Relaxed crystal structures

CsTlAg2I4 (P4/mcc), relaxed in r2SCAN+rVV10:
{"group": "P4/mcc", "cell": {"a": 8.533, "c": 7.822}, "sites": [["Tl", "2a", 0, 0, 0.25], ["Cs", "2c", 0.5, 0.5, 0.25], ["Ag", "4f", 0, 0.5, 0.25], ["I", "8m", 0.1645, 0.6851, 0]]}

Rb2AgI (P4/mmm), relaxed in r2SCAN+rVV10:
{"group": "P4/mmm", "cell": {"a": 5.119, "c": 7.247}, "sites": [["Ag", "1a", 0, 0, 0], ["I", "1d", 0.5, 0.5, 0.5], ["Rb", "1c", 0.5, 0.5, 0], ["Rb", "1b", 0, 0, 0.5]]}

Ag2IBr (I-42d), relaxed in r2SCAN+rVV10:
{"group": "I-42d", "cell": {"a": 6.305, "c": 12.894}, "sites": [["Br", "4a", 0, 0, 0], ["I", "4b", 0, 0, 0.5], ["Ag", "8d", 0.2349, 0.25, 0.125]]}

Ag2ZnI4 (Fd-3m), relaxed in r2SCAN+rVV10:
{"group": "Fd-3m", "origin": 2, "cell": {"a": 12.107}, "sites": [["Zn", "8a", 0.125, 0.125, 0.125], ["Ag", "16d", 0.5, 0.5, 0.5], ["I", "32e", 0.2507, 0.2507, 0.2507]]}

Ag3CuI4 (P-43m), relaxed in r2SCAN+rVV10:
{"group": "P-43m", "cell": {"a": 6.379}, "sites": [["Cu", "1a", 0, 0, 0], ["Ag", "3c", 0, 0.5, 0.5], ["I", "4e", 0.2355, 0.2355, 0.2355]]}

Ag7CuI8 (F-43m), relaxed in r2SCAN+rVV10:
{"group": "F-43m", "cell": {"a": 12.889}, "sites": [["Cu", "4a", 0, 0, 0], ["Ag", "4b", 0.5, 0.5, 0.5], ["Ag", "24g", 0.0047, 0.25, 0.25], ["I", "16e", 0.1173, 0.1173, 0.1173], ["I", "16e", 0.6255, 0.6255, 0.6255]]}

Ag4CuI5 (I-4), relaxed in r2SCAN+rVV10:
{"group": "I-4", "cell": {"a": 10.091, "c": 6.446}, "sites": [["Cu", "2a", 0, 0, 0], ["Ag", "8g", 0.3982, 0.2065, -0.0005], ["I", "8g", 0.1897, 0.0916, 0.2306], ["I", "2c", 0, 0.5, 0.25]]}

AgTaI6 (R-3), relaxed in r2SCAN+rVV10:
{"group": "R-3", "cell": {"a": 7.075, "c": 19.465}, "sites": [["Ta", "3a", 0, 0, 0], ["Ag", "3b", 0, 0, 0.5], ["I", "18f", 0.3261, 0.3119, 0.0806]]}

Ag4CuI5 (C2/m), relaxed in r2SCAN+rVV10:
{"group": "C2/m", "cell": {"a": 7.624, "b": 21.903, "c": 7.384, "beta": 90.21}, "sites": [["Cu", "4i", 0.3156, 0, 0.095], ["Ag", "8j", 0.3318, 0.1972, 0.1042], ["Ag", "8j", 0.3365, 0.4019, 0.1066], ["I", "4i", 0.3639, 0, 0.7443], ["I", "8j", 0.3298, 0.2003, 0.7168], ["I", "8j", 0.3267, 0.4071, 0.7196]]}

Ag4CuI5 (P-1), relaxed in r2SCAN+rVV10:
{"group": "P-1", "cell": {"a": 7.607, "b": 11.733, "c": 7.35, "alpha": 88.98, "beta": 89.3, "gamma": 70.84}, "sites": [["Cu", "2i", 0.9323, 0.8134, 0.097], ["Ag", "2i", 0.7373, 0.1941, 0.1056], ["Ag", "2i", 0.5274, 0.6069, 0.1047], ["Ag", "2i", 0.3396, -0.0051, 0.1086], ["Ag", "2i", 0.1381, 0.4217, 0.1186], ["I", "2i", 0.9244, 0.7934, 0.7425], ["I", "2i", 0.7596, 0.1977, 0.7192], ["I", "2i", 0.5172, 0.601, 0.7129], ["I", "2i", 0.3193, 0.0108, 0.7189], ["I", "2i", 0.1387, 0.3763, 0.7317]]}

Ag4CuI5 (P4/n), relaxed in r2SCAN+rVV10:
{"group": "P4/n", "origin": 1, "cell": {"a": 9.806, "c": 6.314}, "sites": [["Cu", "2a", 0, 0, 0], ["Ag", "8g", 0.3123, 0.1072, -0.006], ["I", "2c", 0, 0.5, 0.3157], ["I", "8g", 0.1875, 0.9116, 0.2759]]}
